Relaxed structures: NaFeI4

In NaFeI4, every Na atom was replaced by Li or K. Each began in the structure of NaFeI4, and the atoms and the lattice relaxed within its symmetry.

NaFeI4 (I-4), spin-polarized, relaxed in PBEsol:
{"group": "I-4", "cell": {"a": 6.765, "c": 11.193}, "sites": [["Fe", "2c", 0, 0.5, 0.25], ["I", "8g", 0.1784, 0.7528, 0.3761], ["Na", "2a", 0, 0, 0]]}

NaFeI4 (I-4), spin-polarized, relaxed in HSE06:
{"group": "I-4", "cell": {"a": 7.094, "c": 11.768}, "sites": [["Fe", "2c", 0, 0.5, 0.25], ["I", "8g", 0.189, 0.7304, 0.3724], ["Na", "2a", 0, 0, 0]]}

LiFeI4 (I-4), spin-polarized, relaxed in PBEsol:
{"group": "I-4", "cell": {"a": 6.192, "c": 11.487}, "sites": [["Fe", "2c", 0, 0.5, 0.25], ["I", "8g", 0.2211, 0.7533, 0.3743], ["Li", "2a", 0, 0, 0]]}

LiFeI4 (I-4), spin-polarized, relaxed in HSE06:
{"group": "I-4", "cell": {"a": 6.66, "c": 11.669}, "sites": [["Fe", "2c", 0, 0.5, 0.25], ["I", "8g", 0.2237, 0.7247, 0.3738], ["Li", "2a", 0, 0, 0]]}
